Relaxed point defects in K2SrTh2Mo6O24 (P-1)

Each is one defect in a periodic cell, named by the atoms that it adds and removes. Nearby atoms may have rearranged, and its site needn't be the most stable one. Unless it was free, the lattice is the bulk crystal's, which may come from another functional.

Cu in place of one Sr atom (CuK8Mo24O96Sr3Th8, charge +2, atomic moments summing to 1 μB), loosely relaxed in r2SCAN:
140
Lattice="-6.9739 -8.2988 0.0009 -9.0168 8.1812 -0.0089 3.5847 3.6772 -15.159" pbc="T T T"
Mo -6.951 9.75 -15.156
Mo -8.947 0.857 -14.996
Mo -5.936 1.497 -15.008
Mo -1.075 0.865 -14.941
O 0.726 0.344 -14.365
O -1.254 5.139 -14.367
O 1.891 3.055 -14.287
O -7.295 0.211 -14.231
O -6.14 2.992 -14.175
O -9.227 5.55 -14.246
O -3.002 7.655 -14.108
O -5.704 8.946 -14.074
O -2.024 -0.4 -14.038
O -9.381 2.145 -13.951
O -6.764 6.233 -13.977
O -2.978 -2.855 -13.878
O -5.843 -2.1 -13.909
O -4.721 0.697 -13.929
O -1.272 2.237 -13.926
O -4.116 5.394 -13.943
Th -4.002 -1.117 -12.677
K -11.846 2.99 -12.689
K -3.775 3.076 -12.692
Sr 0.253 4.007 -12.655
Sr -7.836 4.135 -12.74
Th -5.117 7.195 -12.657
O -4.94 -2.899 -11.298
O -11.097 0.691 -11.324
O -3.108 0.738 -11.27
O -5.986 5.386 -11.315
O -2.249 -1.973 -11.184
O -6.314 2.272 -11.195
O -9.409 2.848 -11.181
O -3.275 6.261 -11.234
O -7.573 -2.506 -11.074
O -5.694 -0.424 -11.089
O -8.365 0.205 -11.055
O 1.669 2.341 -11.139
O -1.435 2.905 -11.119
O -6.732 7.852 -11.063
O -0.373 0.28 -10.998
O -8.588 5.779 -11.035
Mo -9.723 1.34 -10.398
Mo -1.75 1.391 -10.346
Mo -6.578 0.932 -10.16
Mo -8.957 -1.862 -10.066
Mo -7.617 9.199 -10.079
Mo -9.977 6.406 -10.029
Mo -5.835 -2.248 -9.832
Mo -6.847 6.025 -9.827
O -7.17 -1.076 -9.111
O -8.024 1.68 -9.075
O -8.173 7.192 -9.068
O -6.263 -3.745 -8.982
O -9.811 -0.461 -9.034
O -1.815 -0.39 -8.991
O -0.023 1.746 -8.998
O -7.253 4.512 -8.996
O -4.471 -1.634 -8.873
O -10.607 2.032 -8.866
O -10.139 5.065 -8.884
O -2.152 5.109 -8.901
O -5.468 6.63 -8.886
O -5.382 1.112 -8.839
O -2.613 2.088 -8.798
O -6.382 9.361 -8.805
K -3.623 -4.402 -8.468
K -4.644 3.826 -8.521
Th -8.87 3.345 -7.653
Th -11.51 0.149 -7.555
Th -3.573 0.214 -7.552
Th -0.923 3.419 -7.563
K -7.787 -0.242 -6.702
K -8.821 7.98 -6.635
O -7.032 2.498 -6.437
O -6.034 -5.766 -6.321
O -6.921 -3.061 -6.275
O -2.301 -1.48 -6.286
O -9.819 1.486 -6.347
O -7.974 5.194 -6.303
O -10.252 -1.558 -6.249
O -5.192 -0.925 -6.163
O -1.863 1.48 -6.233
O -10.629 3.987 -6.17
O -6.177 7.308 -6.189
O -12.398 1.849 -6.126
O -4.422 1.818 -6.071
O -2.643 3.972 -6.088
O -5.257 4.644 -6.086
O -4.216 -3.574 -5.989
Mo -6.598 5.797 -5.356
Mo -5.628 -2.38 -5.255
Mo -2.476 -2.841 -5.188
Mo -3.483 5.401 -5.112
Mo -4.82 -5.588 -5.02
Mo -5.896 2.606 -5.049
Mo -10.705 2.151 -4.802
Mo -2.774 2.126 -4.711
O -5.715 -4.244 -4.069
O -6.314 1.278 -4.085
O -12.049 3.272 -4.115
O -4.139 3.264 -4.093
O -6.767 3.983 -4.121
O -4.88 6.032 -4.108
O -3.855 -2.129 -4.037
O -10.973 0.629 -4.029
O -14.08 1.246 -3.989
O -10.24 5.564 -3.982
O -9.194 -2.722 -3.918
O -6.579 -1.769 -3.879
O -3.068 0.595 -3.866
O -9.33 2.834 -3.92
O -7.491 6.462 -3.88
O -1.429 2.84 -3.823
K -8.469 0.353 -2.726
Cu -3.432 -0.878 -2.648
Th -8.477 4.69 -2.584
Sr -12.608 -0.516 -2.492
K -0.416 0.656 -2.541
Th -7.366 -3.573 -2.449
O -7.636 2.674 -1.387
O -9.504 6.48 -1.416
O -6.593 -5.333 -1.219
O -5.757 -2.547 -1.174
O -8.488 -1.774 -1.244
O -11.124 1.327 -1.232
O -2.936 1.378 -1.246
O -10.315 3.988 -1.19
O -6.749 5.55 -1.204
O -9.284 -4.239 -1.113
O -3.214 -1.875 -1.101
O -4.069 -4.823 -0.942
O -11.243 -1.954 -0.923
O -14.261 0.526 -0.929
O -5.025 3.349 -0.864
O -5.6 0.774 -0.274
Mo -11.381 2.77 -0.328
Mo -3.289 2.777 -0.336
Mo -5.41 -6.159 -0.056
Mo -6.601 2.37 -0.004

C in place of one O atom (CK8Mo24O95Sr4Th8, charge -2), loosely relaxed in r2SCAN:
140
Lattice="-6.9739 -8.2988 0.0009 -9.0168 8.1812 -0.0089 3.5847 3.6772 -15.159" pbc="T T T"
Mo -5.959 1.496 -15.083
Mo -6.982 9.757 -15.119
Mo -9.015 0.762 -14.852
Mo -1.02 0.808 -14.852
O -1.219 5.528 -14.269
O -8.31 8.416 -14.25
O -7.304 0.159 -14.243
O -6.1 2.977 -14.188
O 1.898 3.066 -14.237
O -9.22 5.48 -14.243
O -5.706 -2.108 -14.048
O -2.023 -0.441 -14.018
O -4.771 0.626 -13.974
O -6.733 6.131 -13.973
O -3.057 7.804 -14.018
O -5.783 8.913 -13.978
O -2.94 -2.907 -13.887
O -9.285 2.179 -13.902
O -1.284 2.237 -13.917
O -3.96 5.338 -13.857
K -3.834 2.978 -12.681
Sr -7.824 4.052 -12.71
Sr 0.216 4.144 -12.722
Th -5.041 7.151 -12.7
Th -4.047 -1.175 -12.648
K -11.91 3.001 -12.615
O -4.937 -2.91 -11.465
O -3.073 0.714 -11.302
O -11.157 0.754 -11.3
O -5.963 5.319 -11.3
O -2.183 -1.999 -11.202
O -6.407 2.258 -11.196
O 1.691 2.298 -11.194
O -1.394 2.883 -11.168
O -0.818 5.801 -11.212
O -5.73 -0.389 -11.127
O -8.439 0.272 -11.081
O -9.461 2.898 -11.114
O -3.408 6.378 -11.14
O -6.7 7.799 -11.073
O -0.337 0.247 -11.039
O -8.55 5.739 -11.028
Mo -9.777 1.357 -10.37
Mo -1.714 1.372 -10.384
Mo -8.959 -1.844 -10.078
Mo -6.613 0.905 -10.139
Mo -7.586 9.159 -10.134
Mo -9.949 6.385 -10.022
Mo -5.752 -2.209 -9.854
Mo -6.819 5.981 -9.832
O -7.252 -1.018 -9.192
O -8.147 7.166 -9.079
O -6.293 -3.798 -8.974
O -9.858 -0.378 -9.016
O -1.739 -0.382 -9.006
O -8.044 1.699 -9.025
O 0.007 1.713 -9.049
O -7.228 4.489 -8.958
C -4.39 -1.65 -8.916
O -5.378 1.116 -8.858
O -2.592 2.081 -8.866
O -10.11 5.05 -8.864
O -2.195 5.127 -8.905
O -5.462 6.606 -8.871
O -10.638 2.075 -8.807
O -6.373 9.342 -8.83
K -3.665 -4.414 -8.483
K -4.606 3.814 -8.501
Th -0.823 3.494 -7.71
Th -11.509 0.152 -7.567
Th -3.537 0.183 -7.578
Th -8.886 3.337 -7.628
K -7.767 -0.281 -6.756
K -8.802 7.999 -6.683
O -6.014 -5.781 -6.329
O -10.265 -1.546 -6.272
O -9.794 1.466 -6.306
O -1.778 1.568 -6.333
O -7.045 2.438 -6.322
O -7.974 5.178 -6.267
O -6.94 -3.03 -6.247
O -2.242 -1.484 -6.239
O -2.603 4.041 -6.166
O -6.197 7.301 -6.184
O -5.154 -0.923 -6.126
O -12.387 1.823 -6.101
O -4.39 1.901 -6.131
O -10.606 3.951 -6.132
O -5.27 4.635 -6.092
O -4.227 -3.609 -6.037
Mo -5.565 -2.433 -5.3
Mo -6.596 5.796 -5.332
Mo -2.428 -2.828 -5.105
Mo -3.447 5.407 -5.126
Mo -4.816 -5.617 -5.024
Mo -5.817 2.623 -5.035
Mo -10.678 2.162 -4.774
Mo -2.654 2.24 -4.822
O -4.036 3.377 -4.156
O -5.688 -4.267 -4.066
O -3.811 -2.188 -4.089
O -12.041 3.278 -4.108
O -6.704 3.972 -4.084
O -4.852 6.046 -4.127
O -9.141 -2.681 -3.96
O -10.982 0.645 -3.994
O -2.982 0.727 -4.039
O -14.098 1.219 -3.991
O -6.056 1.29 -3.974
O -9.311 2.817 -3.858
O -1.317 2.899 -3.864
O -10.156 5.526 -3.949
O -6.429 -1.786 -3.818
O -7.453 6.447 -3.848
K -8.556 0.544 -2.48
K -0.569 0.624 -2.472
Th -7.351 -3.577 -2.431
Sr -12.574 -0.596 -2.422
Sr -4.58 -0.513 -2.42
Th -8.358 4.652 -2.441
O -8.429 -1.789 -1.28
O -3.126 1.365 -1.291
O -9.444 6.448 -1.314
O -6.6 -5.341 -1.2
O -9.356 -4.25 -1.181
O -5.659 -2.588 -1.176
O -11.1 1.299 -1.236
O -7.638 2.889 -1.191
O -6.687 5.661 -1.174
O -10.347 3.972 -1.146
O -14.28 0.505 -0.974
O -6.31 0.553 -0.952
O -4.059 -4.866 -0.916
O -11.174 -1.993 -0.908
O -3.167 -1.94 -0.928
O -5.11 3.38 -0.927
Mo -11.362 2.727 -0.296
Mo -3.382 2.788 -0.338
Mo -5.399 -6.2 -0.061
Mo -6.43 2.034 -0.052

C in place of one O atom (CK8Mo24O95Sr4Th8), loosely relaxed in r2SCAN:
140
Lattice="-6.9739 -8.2988 0.0009 -9.0168 8.1812 -0.0089 3.5847 3.6772 -15.159" pbc="T T T"
Mo -0.815 1.063 -15.058
Mo -5.942 1.477 -15.1
Mo -1.87 -2.045 -14.928
Mo -6.816 9.76 -14.939
Mo -9.025 0.706 -14.829
O -9.45 5.069 -14.691
O -7.288 0.134 -14.213
O -6.093 2.959 -14.209
O 1.982 3.114 -14.173
O -1.314 5.534 -14.182
O -8.2 8.584 -14.197
O -1.93 -0.471 -13.99
O -4.733 0.628 -13.957
O -3.079 7.775 -13.983
O -3.037 -2.837 -13.858
O -5.77 -2.12 -13.912
O -9.258 2.136 -13.892
O -1.295 2.283 -13.942
O -4.086 5.345 -13.884
O -6.938 6.142 -13.939
O -5.611 8.997 -13.863
K -3.813 2.999 -12.7
Sr -7.827 4.007 -12.743
Sr 0.161 4.141 -12.695
Th -4.141 -1.063 -12.589
Th -5.029 7.083 -12.627
K -11.89 3.101 -12.429
O -4.96 -2.905 -11.276
O -11.093 0.653 -11.283
O -3.12 0.725 -11.281
O -5.983 5.316 -11.327
O -2.259 -2.006 -11.235
O 1.664 2.307 -11.202
O -9.416 2.83 -11.157
O -1.43 2.877 -11.152
O -3.271 6.241 -11.192
O -6.312 2.274 -11.142
O -8.596 5.73 -11.088
O -6.728 7.792 -11.105
O -7.564 -2.503 -11.016
O -5.721 -0.427 -11.033
O -8.354 0.207 -11.02
O -0.384 0.227 -11.04
Mo -9.728 1.316 -10.372
Mo -1.742 1.37 -10.358
Mo -6.591 0.955 -10.072
Mo -9.984 6.37 -10.078
Mo -7.604 9.156 -10.147
Mo -8.954 -1.865 -10.01
Mo -5.832 -2.252 -9.792
Mo -6.848 5.985 -9.832
O -7.162 -1.084 -9.052
O -0.016 1.69 -9.077
O -8.178 7.141 -9.097
O -6.216 -3.765 -8.972
O -9.792 -0.459 -9.011
O -1.813 -0.439 -9.026
O -8.018 1.671 -9.029
O -7.258 4.482 -8.993
O -4.452 -1.644 -8.853
O -10.608 2.028 -8.852
O -10.156 5.029 -8.937
O -2.162 5.108 -8.876
O -5.468 6.595 -8.911
O -6.377 9.324 -8.869
O -5.362 1.094 -8.797
O -2.598 2.036 -8.827
K -4.602 3.801 -8.541
K -3.628 -4.448 -8.382
Th -8.927 3.365 -7.582
Th -0.815 3.359 -7.566
Th -3.509 0.139 -7.494
Th -11.506 0.174 -7.518
K -7.769 -0.248 -6.63
K -8.74 8.034 -6.583
O -6.111 -5.742 -6.453
O -7.025 2.451 -6.382
O -7.016 -2.942 -6.312
O -10.231 -1.575 -6.281
O -9.75 1.482 -6.326
O -1.827 1.48 -6.289
O -7.939 5.168 -6.302
O -2.27 -1.492 -6.23
O -10.604 4.004 -6.176
O -6.142 7.265 -6.211
O -4.273 -3.518 -6.054
O -5.131 -0.896 -6.105
O -12.293 1.775 -6.141
O -4.385 1.868 -6.127
O -2.595 3.975 -6.127
O -5.22 4.594 -6.107
Mo -6.558 5.766 -5.36
Mo -5.647 -2.436 -5.311
Mo -3.434 5.379 -5.15
Mo -4.802 -5.52 -5.061
Mo -5.821 2.601 -5.08
Mo -2.453 -2.818 -5.036
Mo -10.726 2.156 -4.802
Mo -2.686 2.199 -4.775
O -5.765 -4.089 -4.069
O -4.056 3.322 -4.129
O -11.991 3.389 -4.146
O -6.688 3.95 -4.119
O -4.824 6.009 -4.139
O -9.139 -2.733 -3.955
O -3.81 -2.146 -4.049
O -10.961 0.644 -3.986
O -3.019 0.696 -3.981
O -6.113 1.271 -4.021
O -9.326 2.847 -3.902
O -10.139 5.555 -3.922
O -7.401 6.391 -3.882
O -6.522 -1.718 -3.828
C -14.19 1.382 -3.845
O -1.337 2.847 -3.828
O -14.39 0.658 -2.857
K -8.503 0.518 -2.59
Th -7.367 -3.606 -2.533
Sr -4.71 -0.407 -2.539
Th -8.323 4.637 -2.518
Sr -12.421 -0.685 -2.399
K -0.917 0.589 -2.198
O -8.417 -1.83 -1.293
O -11.028 1.364 -1.328
O -6.439 -5.507 -1.236
O -5.679 -2.603 -1.158
O -3.246 1.343 -1.157
O -7.619 2.889 -1.221
O -6.672 5.653 -1.152
O -9.405 6.423 -1.221
O -9.297 -4.339 -1.109
O -10.232 3.993 -1.094
O -11.136 -2.071 -0.901
O -3.159 -1.746 -0.925
O -6.338 0.542 -0.912
O -5.122 3.381 -0.873
O -3.937 -4.631 -0.8
Mo -11.301 2.769 -0.377
Mo -3.416 2.8 -0.241
Mo -6.479 2.032 -0.033

C in place of one O atom (CK8Mo24O95Sr4Th8, charge +2, atomic moments summing to 1.6 μB), loosely relaxed in r2SCAN:
140
Lattice="-6.9739 -8.2988 0.0009 -9.0168 8.1812 -0.0089 3.5847 3.6772 -15.159" pbc="T T T"
Mo -0.802 1.064 -15.094
Mo -5.918 1.465 -15.079
Mo -1.868 -2.053 -14.922
Mo -6.804 9.752 -14.926
Mo -8.999 0.698 -14.794
O -9.455 5.057 -14.711
O -7.263 0.127 -14.186
O -6.075 2.954 -14.209
O 1.977 3.11 -14.18
O -1.311 5.54 -14.167
O -8.189 8.593 -14.204
O -1.934 -0.484 -13.997
O -4.709 0.619 -13.952
O -1.295 2.266 -13.966
O -3.068 7.778 -13.96
O -3.044 -2.847 -13.869
O -5.767 -2.137 -13.907
O -9.219 2.131 -13.864
O -4.087 5.35 -13.879
O -6.942 6.142 -13.941
O -5.584 9.016 -13.86
K -3.79 3.001 -12.711
Sr -7.816 4.006 -12.737
Sr 0.162 4.129 -12.696
Th -4.138 -1.082 -12.585
Th -5.029 7.09 -12.631
K -11.873 3.098 -12.451
O -4.966 -2.908 -11.253
O -11.097 0.658 -11.269
O -3.125 0.723 -11.277
O -5.981 5.329 -11.318
O -2.261 -2.014 -11.22
O 1.662 2.314 -11.189
O -1.429 2.877 -11.152
O -3.274 6.252 -11.19
O -6.322 2.274 -11.143
O -9.42 2.838 -11.137
O -8.596 5.736 -11.086
O -6.725 7.805 -11.096
O -7.57 -2.503 -11.009
O -5.729 -0.43 -11.027
O -8.361 0.201 -11.007
O -0.385 0.233 -11.042
Mo -9.733 1.321 -10.363
Mo -1.739 1.363 -10.375
Mo -6.597 0.954 -10.08
Mo -9.978 6.375 -10.077
Mo -7.601 9.165 -10.137
Mo -8.958 -1.857 -10.018
Mo -5.843 -2.246 -9.779
Mo -6.847 6 -9.835
O -0.023 1.705 -9.063
O -8.179 7.159 -9.106
O -7.173 -1.085 -9.043
O -9.803 -0.46 -8.997
O -1.814 -0.426 -9.021
O -8.021 1.675 -9.019
O -7.265 4.499 -8.989
O -6.234 -3.76 -8.949
O -10.138 5.046 -8.915
O -2.174 5.107 -8.877
O -5.473 6.61 -8.899
O -6.376 9.341 -8.855
O -4.461 -1.636 -8.845
O -5.369 1.098 -8.798
O -10.608 2.024 -8.831
O -2.608 2.057 -8.835
K -4.634 3.809 -8.552
K -3.592 -4.395 -8.521
Th -8.905 3.371 -7.605
Th -0.905 3.385 -7.636
Th -11.515 0.153 -7.537
Th -3.518 0.176 -7.529
K -8.81 7.954 -6.674
K -7.787 -0.235 -6.639
O -6.078 -5.756 -6.444
O -7.032 2.464 -6.373
O -6.992 -2.994 -6.291
O -10.233 -1.564 -6.271
O -9.783 1.495 -6.307
O -1.809 1.5 -6.313
O -7.945 5.18 -6.277
O -2.289 -1.503 -6.237
O -12.363 1.821 -6.155
O -6.164 7.295 -6.184
O -4.286 -3.599 -6.089
O -5.156 -0.929 -6.127
O -4.386 1.864 -6.127
O -10.601 3.984 -6.137
O -2.596 3.981 -6.141
O -5.222 4.616 -6.097
Mo -5.656 -2.417 -5.293
Mo -6.56 5.78 -5.343
Mo -4.778 -5.415 -5.225
Mo -5.824 2.606 -5.073
Mo -3.433 5.385 -5.146
Mo -2.438 -2.816 -5.047
Mo -10.673 2.192 -4.781
Mo -2.674 2.194 -4.784
O -5.753 -4.175 -4.089
O -3.854 -2.185 -4.091
O -4.039 3.316 -4.136
O -12.017 3.359 -4.143
O -6.682 3.958 -4.109
O -4.813 6.016 -4.126
O -9.128 -2.748 -3.958
O -11.036 0.678 -4.014
O -3.007 0.686 -4.002
O -6.117 1.269 -4.026
C -14.201 1.346 -3.912
O -10.155 5.577 -3.921
O -6.526 -1.752 -3.829
O -9.312 2.83 -3.849
O -1.308 2.818 -3.834
O -7.379 6.419 -3.849
O -14.415 0.675 -2.959
Th -7.399 -3.637 -2.499
Sr -4.709 -0.399 -2.538
K -8.51 0.519 -2.53
Th -8.283 4.668 -2.465
Sr -12.354 -0.732 -2.339
K -0.99 0.593 -2.107
O -6.398 -5.556 -1.272
O -8.404 -1.851 -1.293
O -11.03 1.365 -1.34
O -5.682 -2.626 -1.18
O -3.283 1.34 -1.151
O -7.607 2.904 -1.206
O -9.397 6.43 -1.219
O -9.269 -4.365 -1.101
O -10.215 3.997 -1.09
O -6.653 5.675 -1.121
O -11.11 -2.105 -0.886
O -3.164 -1.736 -0.949
O -6.33 0.549 -0.904
O -5.115 3.397 -0.85
O -3.924 -4.627 -0.799
Mo -11.29 2.772 -0.382
Mo -3.42 2.793 -0.224
Mo -6.472 2.034 -0.018

C in place of one O atom (CK8Mo24O95Sr4Th8, charge +4), loosely relaxed in r2SCAN:
140
Lattice="-6.9739 -8.2988 0.0009 -9.0168 8.1812 -0.0089 3.5847 3.6772 -15.159" pbc="T T T"
Mo -2.838 5.707 -15.16
Mo -5.95 1.501 -15.054
Mo -7.079 9.63 -15.117
Mo -1.127 0.817 -14.945
Mo -8.981 0.745 -14.776
O -9.3 5.643 -14.719
O -8.464 8.134 -14.546
O -2.073 -0.586 -14.276
O -7.281 0.171 -14.156
O 1.808 2.895 -14.174
O -6.101 2.978 -14.17
O -1.211 5.542 -14.192
O -5.69 -2.124 -13.958
O -6.659 5.992 -13.969
O -5.957 8.72 -13.969
O -3.011 -3.038 -13.876
O -4.73 0.648 -13.943
O -1.387 2.136 -13.883
O -9.24 2.206 -13.879
O -3.064 7.836 -13.932
O -3.96 5.354 -13.812
K -11.845 2.78 -12.783
Th -4.044 -1.1 -12.703
Sr 0.202 4.133 -12.71
K -3.865 3.024 -12.623
Sr -7.801 3.983 -12.645
Th -4.974 7.143 -12.638
O -4.939 -2.864 -11.272
O -3.05 0.725 -11.333
O -5.969 5.367 -11.306
O -2.217 -1.984 -11.219
O -11.103 0.676 -11.214
O -6.368 2.305 -11.185
O -1.395 2.921 -11.159
O -3.252 6.263 -11.162
O -5.691 -0.378 -11.08
O 1.737 2.367 -11.11
O -9.483 2.882 -11.087
O -8.564 5.778 -11.073
O -7.548 -2.463 -11.028
O -8.38 0.239 -11.005
O -0.317 0.292 -11.036
O -6.69 7.854 -11.045
Mo -1.708 1.401 -10.406
Mo -9.735 1.354 -10.315
Mo -6.583 0.956 -10.143
Mo -9.957 6.414 -10.06
Mo -7.58 9.199 -10.104
Mo -8.925 -1.829 -10.023
Mo -5.818 -2.206 -9.809
Mo -6.841 6.028 -9.844
O -7.146 -1.022 -9.084
O -8.167 7.181 -9.095
K -3.542 -4.365 -8.963
O -9.799 -0.445 -8.972
O -1.798 -0.377 -9.039
O -8.021 1.715 -9.022
O -0.015 1.759 -9.028
O -7.252 4.52 -8.99
O -6.223 -3.703 -8.946
O -4.442 -1.579 -8.876
O -2.614 2.114 -8.881
O -10.116 5.084 -8.886
O -2.125 5.135 -8.869
O -5.456 6.627 -8.888
O -5.375 1.164 -8.843
O -6.394 9.37 -8.758
O -10.602 2.031 -8.749
K -4.627 3.872 -8.527
Th -8.84 3.407 -7.656
Th -0.945 3.422 -7.657
Th -11.553 0.092 -7.582
Th -3.55 0.276 -7.605
K -7.792 -0.232 -6.706
K -8.854 7.948 -6.723
O -1.854 1.547 -6.365
O -6.917 -3.032 -6.284
O -10.292 -1.522 -6.286
O -2.248 -1.482 -6.331
O -9.774 1.447 -6.274
O -7.099 2.495 -6.326
O -6.153 -5.935 -6.181
O -4.231 -3.711 -6.162
O -5.158 -0.922 -6.193
O -4.44 1.919 -6.15
O -2.63 4.041 -6.18
O -8.007 5.219 -6.242
O -6.214 7.34 -6.174
O -5.288 4.674 -6.082
O -10.632 3.917 -5.992
O -12.429 1.819 -5.87
Mo -4.791 -5.265 -5.327
Mo -5.671 -2.321 -5.255
Mo -6.618 5.836 -5.307
Mo -2.367 -2.734 -5.123
Mo -3.492 5.428 -5.143
Mo -5.852 2.657 -5.049
Mo -10.519 2.141 -4.788
Mo -2.717 2.238 -4.821
O -3.871 -2.196 -4.209
O -4.06 3.383 -4.159
O -5.739 -4.149 -4.111
O -3.05 0.718 -4.063
O -6.707 4.021 -4.081
O -4.851 6.09 -4.122
O -9.163 -2.69 -3.986
O -6.095 1.325 -3.994
O -10.147 5.727 -3.97
O -6.559 -1.641 -3.884
O -10.992 0.74 -3.903
O -9.208 2.808 -3.852
O -1.34 2.863 -3.896
O -11.917 3.409 -3.822
O -7.433 6.504 -3.811
C -12.962 2.705 -3.337
Th -7.524 -3.601 -2.452
K -0.775 0.44 -2.532
K -8.45 0.515 -2.477
Sr -4.61 -0.447 -2.425
Th -8.275 4.654 -2.378
Sr -12.508 -0.666 -2.286
O -13.088 2.484 -2.147
O -6.703 -5.471 -1.287
O -5.7 -2.665 -1.303
O -8.43 -1.803 -1.269
O -9.517 6.35 -1.257
O -10.889 1.139 -1.169
O -3.134 1.358 -1.222
O -10.375 3.837 -1.247
O -9.347 -4.265 -1.103
O -7.611 2.891 -1.146
O -6.665 5.645 -1.109
O -14.521 0.293 -0.966
O -11.149 -2.055 -0.873
O -3.278 -1.936 -0.921
O -6.28 0.544 -0.88
O -5.095 3.389 -0.846
Mo -11.182 2.572 -0.264
Mo -3.39 2.767 -0.257
Mo -5.645 -6.37 -0.146

C in place of one O atom (CK8Mo24O95Sr4Th8, charge -1, atomic moments summing to 0.9 μB), loosely relaxed in r2SCAN:
140
Lattice="-6.9739 -8.2988 0.0009 -9.0168 8.1812 -0.0089 3.5847 3.6772 -15.159" pbc="T T T"
Mo -5.949 1.49 -15.086
Mo -0.853 1.051 -14.978
Mo -6.861 9.792 -14.987
Mo -1.898 -2.062 -14.92
Mo -9.03 0.717 -14.83
O -9.476 5.057 -14.632
O -7.298 0.147 -14.202
O -6.106 2.971 -14.192
O 1.996 3.138 -14.17
O -1.317 5.547 -14.178
O -8.162 8.537 -14.24
O -2.009 -0.502 -13.987
O -3.082 7.783 -13.987
O -5.778 -2.105 -13.901
O -4.744 0.643 -13.943
O -9.274 2.143 -13.888
O -1.281 2.296 -13.867
O -4.089 5.353 -13.889
O -6.928 6.135 -13.944
O -5.645 8.97 -13.899
O -3.069 -2.861 -13.848
Sr -7.852 4.031 -12.766
K -3.805 3.012 -12.706
Sr 0.171 4.13 -12.715
Th -5.063 7.115 -12.673
Th -4.131 -1.073 -12.604
K -11.869 3.054 -12.501
O -4.959 -2.907 -11.276
O -11.093 0.661 -11.288
O -3.114 0.732 -11.28
O -5.987 5.321 -11.333
O -2.255 -2.003 -11.224
O 1.673 2.311 -11.185
O -9.415 2.835 -11.157
O -3.273 6.252 -11.208
O -6.309 2.273 -11.144
O -1.424 2.89 -11.128
O -8.593 5.734 -11.085
O -6.729 7.795 -11.098
O -7.562 -2.502 -11.027
O -5.717 -0.425 -11.037
O -8.354 0.21 -11.027
O -0.38 0.234 -11.037
Mo -9.728 1.318 -10.375
Mo -1.737 1.374 -10.354
Mo -6.588 0.952 -10.078
Mo -9.98 6.371 -10.067
Mo -7.601 9.156 -10.138
Mo -8.958 -1.866 -10.029
Mo -5.832 -2.254 -9.797
Mo -6.843 5.982 -9.839
O -7.163 -1.084 -9.062
O -0.014 1.688 -9.067
O -8.176 7.139 -9.092
O -6.219 -3.767 -8.976
O -9.793 -0.46 -9.018
O -1.809 -0.436 -9.023
O -8.016 1.669 -9.031
O -7.251 4.479 -8.995
O -4.451 -1.642 -8.863
O -10.604 2.025 -8.852
O -10.149 5.025 -8.932
O -2.168 5.106 -8.894
O -5.464 6.592 -8.913
O -6.373 9.319 -8.857
O -5.361 1.096 -8.8
O -2.599 2.036 -8.821
K -4.601 3.8 -8.527
K -3.624 -4.45 -8.4
Th -8.913 3.357 -7.575
Th -0.816 3.359 -7.556
Th -3.507 0.143 -7.484
Th -11.498 0.164 -7.513
K -7.764 -0.252 -6.636
K -8.733 8.035 -6.573
O -6.114 -5.743 -6.456
O -7.022 2.44 -6.365
O -7.015 -2.94 -6.336
O -10.223 -1.578 -6.271
O -2.262 -1.5 -6.258
O -9.744 1.471 -6.329
O -1.825 1.475 -6.276
O -7.933 5.163 -6.304
O -10.601 3.993 -6.194
O -6.135 7.26 -6.213
O -4.268 -3.522 -6.074
O -5.128 -0.9 -6.136
O -12.286 1.767 -6.14
O -4.382 1.868 -6.117
O -2.589 3.975 -6.119
O -5.215 4.591 -6.101
Mo -6.551 5.76 -5.359
Mo -5.65 -2.435 -5.326
Mo -4.796 -5.517 -5.066
Mo -2.453 -2.822 -5.058
Mo -5.814 2.596 -5.061
Mo -3.42 5.376 -5.131
Mo -10.72 2.154 -4.806
Mo -2.677 2.194 -4.754
O -11.98 3.394 -4.156
O -5.755 -4.077 -4.088
O -3.805 -2.14 -4.08
O -4.05 3.329 -4.121
O -6.683 3.952 -4.113
O -4.82 6.01 -4.133
O -10.951 0.647 -3.979
O -3.027 0.698 -3.955
O -6.094 1.271 -3.997
O -10.136 5.553 -3.95
O -9.131 -2.73 -3.94
O -6.525 -1.697 -3.871
O -9.317 2.849 -3.917
O -7.398 6.394 -3.888
C -14.186 1.391 -3.849
O -1.333 2.846 -3.814
O -14.386 0.661 -2.86
K -8.501 0.535 -2.575
Th -7.296 -3.577 -2.478
Sr -4.683 -0.496 -2.458
Th -8.334 4.652 -2.513
Sr -12.421 -0.676 -2.398
K -0.917 0.597 -2.179
O -8.438 -1.801 -1.278
O -11.081 1.357 -1.304
O -9.392 6.419 -1.252
O -6.468 -5.546 -1.235
O -5.692 -2.609 -1.237
O -7.616 2.899 -1.225
O -10.24 3.956 -1.151
O -6.669 5.662 -1.156
O -9.297 -4.319 -1.089
O -3.244 1.357 -1.147
O -11.146 -2.06 -0.891
O -3.112 -1.78 -0.919
O -6.339 0.551 -0.909
O -5.121 3.396 -0.871
O -3.976 -4.673 -0.789
Mo -11.321 2.789 -0.374
Mo -3.416 2.816 -0.237
Mo -6.478 2.041 -0.033
